Relaxed surfaces of Bi3Ga5O12 (Ia-3d)

Miller indices refer to the conventional cell with roughly a = 12.5 Å. A slab's termination, or an adsorbate's site, needn't be the most stable one. Unless it was free, the lattice is the bulk crystal's, which may come from another functional.

A (210) slab (48 Bi, 80 Ga and 192 O atoms), relaxed in r2SCAN+rVV10 with the first 120 atoms held:
320
Lattice="12.4966 0 0 0 27.9433 0 0 0 25.7549" pbc="T T F"
O 8.724 7.955 11.004
O 10.021 21.927 11.004
O 5.6 6.065 11.052
O 7.527 10.419 11.075
O 0.649 20.037 11.052
O 11.218 24.391 11.075
O 0.649 6.763 11.401
O 5.6 20.734 11.401
O 12.107 1.361 11.489
Bi 1.562 2.794 11.48
Ga 4.686 2.794 11.48
Bi 7.81 2.794 11.48
Ga 10.935 2.794 11.48
O 12.107 4.228 11.472
Bi 3.124 6.287 11.48
Ga 9.372 6.287 11.48
Ga 3.124 9.78 11.48
Ga 9.372 9.78 11.48
Bi 3.124 13.273 11.48
Ga 9.372 13.273 11.48
O 6.638 15.332 11.489
Ga 1.562 16.766 11.48
Bi 4.686 16.766 11.48
Ga 7.81 16.766 11.48
Bi 10.935 16.766 11.48
O 6.638 18.2 11.472
Bi 3.124 20.259 11.48
Ga 9.372 20.259 11.48
Ga 3.124 23.752 11.48
Ga 9.372 23.752 11.48
Bi 3.124 27.245 11.48
Ga 9.372 27.245 11.48
O 5.6 12.798 11.559
O 0.649 26.769 11.559
O 11.218 9.141 11.886
O 0.649 13.495 11.908
O 7.527 23.113 11.886
O 5.6 27.467 11.908
O 10.021 11.605 11.957
O 8.724 25.577 11.957
O 8.094 5.183 12.239
O 4.97 9.839 12.235
Bi 0 11.177 12.179
Ga 6.248 11.177 12.179
O 10.651 19.155 12.239
O 1.279 23.811 12.235
Ga 0 25.149 12.179
Bi 6.248 25.149 12.179
O 3.514 1.642 12.334
O 2.734 15.614 12.334
O 5.858 3.648 12.632
O 0.39 17.62 12.632
O 2.476 11.256 12.654
O 3.773 25.228 12.654
O 10.651 6.343 12.819
O 2.734 8.375 12.841
O 8.094 20.315 12.819
O 3.514 22.346 12.841
O 9.762 2.803 12.914
O 1.845 4.834 12.936
Ga 0 5.589 12.877
Ga 6.248 5.589 12.877
O 8.982 16.774 12.914
O 4.403 18.806 12.936
Ga 0 19.56 12.877
Ga 6.248 19.56 12.877
O 6.638 7.529 13.123
O 8.724 13.893 13.101
O 12.107 21.501 13.123
O 10.021 27.864 13.101
O 8.982 9.535 13.421
O 9.762 23.507 13.421
O 7.527 1.338 13.52
O 4.403 5.994 13.516
O 11.218 15.31 13.52
O 1.845 19.966 13.516
Bi 0 0 13.576
Ga 6.248 0 13.576
Ga 0 13.972 13.576
Bi 6.248 13.972 13.576
O 6.897 11.654 13.847
O 3.773 13.544 13.798
O 11.848 25.625 13.847
O 2.476 27.515 13.798
O 1.279 2.036 13.869
O 4.97 16.008 13.869
O 11.848 12.351 14.196
O 6.897 26.323 14.196
Ga 3.124 1.397 14.275
Ga 9.372 1.397 14.275
Ga 3.124 4.89 14.275
Bi 9.372 4.89 14.275
O 0.39 6.949 14.283
Ga 1.562 8.383 14.275
Bi 4.686 8.383 14.275
Ga 7.81 8.383 14.275
Bi 10.935 8.383 14.275
O 0.39 9.817 14.266
Ga 3.124 11.876 14.275
Bi 9.372 11.876 14.275
Ga 3.124 15.369 14.275
Ga 9.372 15.369 14.275
Ga 3.124 18.862 14.275
Bi 9.372 18.862 14.275
O 5.858 20.921 14.283
Bi 1.562 22.355 14.275
Ga 4.686 22.355 14.275
Bi 7.81 22.355 14.275
Ga 10.935 22.355 14.275
O 5.858 23.788 14.266
Ga 3.124 25.848 14.275
Bi 9.372 25.848 14.275
O 11.848 4.415 14.354
O 6.897 18.386 14.354
O 4.97 0.758 14.68
O 6.897 5.112 14.702
O 1.279 14.73 14.68
O 11.848 19.084 14.702
O 3.773 3.222 14.751
O 2.476 17.194 14.751
O 1.585 21.639 7.315
O 3.331 11.443 7.395
O 10.893 23.18 7.44
O 2.926 25.037 7.401
O 8.574 2.941 7.495
O 12.108 10.564 7.488
O 6.66 24.427 7.525
O 10.184 16.819 7.581
O 1.972 8.777 7.704
Ga 0.038 22.41 7.706
Bi 6.477 2.72 7.938
O 3.587 2.537 7.975
O 2.656 16.458 7.975
Bi 12.341 16.653 7.96
O 7.567 18.069 8.049
O 11.193 4.084 8.083
O 9.672 12.419 8.101
O 9.038 26.394 8.052
O 4.499 22.452 8.173
O 5.013 4.823 8.335
O 11.787 14.531 8.347
O 6.978 0.631 8.357
Ga 12.346 2.71 8.374
Bi 1.549 10.773 8.374
Ga 6.402 16.722 8.384
O 1.192 18.594 8.383
Bi 4.73 24.476 8.414
O 11.867 1.059 8.54
Bi 9.604 14.559 8.529
Ga 2.949 21.602 8.498
Bi 9.19 0.526 8.559
O 6.886 15.068 8.573
Ga 2.868 7.718 8.716
Ga 4.546 11.238 8.718
Ga 10.98 11.289 8.682
Bi 9.406 21.983 8.696
Ga 7.748 25.266 8.68
Ga 9.381 3.998 8.773
Ga 3.314 4.21 8.788
Bi 9.431 7.888 8.842
O 5.773 9.848 8.846
O 5.851 12.564 8.812
Ga 9.348 17.946 8.808
Ga 2.98 18.144 8.809
Ga 1.75 25.209 8.758
Bi 11.047 25.234 8.804
O 0.459 26.509 8.793
Ga 3.274 1.075 8.89
O 7.15 7.114 8.896
Bi 7.672 11.378 8.895
Ga 2.98 14.988 8.864
O 11.722 21.076 8.861
O 2.482 5.962 8.993
O 0.515 23.785 8.959
O 1.266 3.576 9.114
O 4.957 17.529 9.119
O 3.577 19.92 9.087
O 11.575 7.733 9.306
O 7.195 21.739 9.328
Ga 6.285 5.58 9.393
Bi 12.349 5.576 9.446
O 1.875 13.71 9.446
Ga 0.01 19.493 9.394
Bi 6.459 19.648 9.414
O 4.36 27.721 9.446
O 7.467 4.125 9.496
O 11.238 18.14 9.508
O 8.987 24 9.542
O 9.781 9.983 9.553
O 9.885 5.669 9.77
O 8.776 19.535 9.859
O 1.847 0.864 10.024
O 12.078 12.037 9.99
Ga 0.017 13.927 10.028
Ga 6.232 14.002 10.022
O 4.386 14.799 10.026
O 6.666 26.036 9.973
Ga 0.007 27.919 10
Ga 6.22 27.917 10.018
O 9.739 2.756 10.131
O 8.99 16.654 10.124
O 3.451 11.205 10.235
O 8.034 13.144 10.213
O 10.663 27.198 10.173
O 5.836 1.99 10.306
O 3.728 8.228 10.252
O 0.411 15.957 10.272
O 2.446 22.221 10.331
O 2.812 25.214 10.269
Bi 6.146 8.454 10.47
O 8.174 0.439 10.666
O 3.489 3.941 10.682
O 1.287 9.616 10.718
O 10.565 14.394 10.651
O 2.774 17.89 10.707
Ga 12.455 8.378 10.777
Bi 0.123 22.339 10.801
Ga 6.264 22.35 10.756
O 4.994 23.659 10.803
Bi 6.332 2.832 14.845
Ga 12.462 2.794 14.874
Ga 6.242 16.752 14.936
O 11.208 1.487 15.055
O 9.021 7.239 15.095
O 7.576 15.522 15.1
Bi 12.402 16.704 15.139
O 9.73 21.206 15.109
O 1.926 24.722 15.141
O 4.318 10.772 15.157
O 8.708 2.917 15.472
O 6.735 9.221 15.539
O 11.989 23.204 15.526
O 1.814 11.995 15.578
O 9.644 13.983 15.638
O 9.992 16.891 15.556
O 3.503 22.37 15.649
O 4.386 25.911 15.604
O 2.711 8.479 15.663
O 10.616 10.329 15.744
Ga 6.248 11.199 15.727
Ga 12.486 11.164 15.709
Ga 0.032 25.127 15.709
Ga 6.216 25.121 15.701
O 9.119 27.899 15.683
O 5.853 13.1 15.843
O 8.129 24.327 15.77
O 2.528 5.57 15.929
O 0.366 27.031 15.897
O 3.603 19.406 16.036
O 2.707 1.193 16.203
O 3.488 15.192 16.197
Bi 0.16 5.693 16.267
O 5.004 7.013 16.288
Bi 6.168 19.6 16.303
O 1.194 21.015 16.326
Ga 6.261 5.66 16.35
O 8.116 11.494 16.448
Ga 12.486 19.58 16.362
O 10.648 25.464 16.513
O 0.608 3.296 16.589
O 5.517 17.298 16.571
O 11.291 7.568 16.662
O 7.512 21.533 16.747
O 9.943 5.172 16.805
Bi 1.464 13.793 16.845
O 8.635 19.157 16.843
O 6.74 1.34 16.878
O 5.428 4.09 16.903
Ga 9.201 10.119 16.885
O 12.127 12.606 16.923
O 12.117 15.355 16.867
Bi 2.985 17.372 16.924
O 0.907 18.067 16.883
Ga 9.501 24.107 16.936
O 6.536 26.533 16.93
Bi 4.717 27.789 16.882
Ga 9.219 6.948 16.978
Ga 3.106 7.195 16.961
Ga 4.69 13.938 17.012
Ga 9.027 17.391 17.002
Ga 9.523 20.945 16.992
Ga 3.127 21.147 17.008
Bi 3.292 3.211 17.086
Ga 10.921 13.984 17.062
Ga 7.805 27.806 17.074
Ga 1.537 27.863 17.051
O 0.612 10.146 17.224
Bi 3.362 10.634 17.239
Bi 7.97 13.979 17.231
O 5.604 24.055 17.197
Bi 2.922 24.582 17.228
Ga 9.172 3.509 17.262
Bi 10.678 27.64 17.26
O 7.46 6.475 17.406
Ga 0.186 8.489 17.406
O 5.543 10.588 17.443
O 11.203 20.286 17.444
Ga 6.066 22.412 17.428
O 0.72 24.508 17.438
Ga 12.177 2.278 17.742
O 1.308 7.094 17.716
O 3.486 12.751 17.691
O 4.927 21.032 17.705
O 2.757 26.698 17.726
Bi 6.06 8.478 17.817
O 8.97 8.643 17.799
Bi 0.208 22.421 17.835
O 9.848 22.631 17.808
O 10.436 2.321 17.926
Ga 6.28 2.755 18.048
O 8.036 16.308 17.966
O 3.928 8.295 18.217
O 5.732 14.831 18.21
O 0.609 0.888 18.302
Ga 6.16 16.604 18.298
O 2.331 22.256 18.261
O 4.602 2.1 18.382
O 9.71 13.821 18.378
O 8.967 27.307 18.363
O 7.823 3.512 18.463
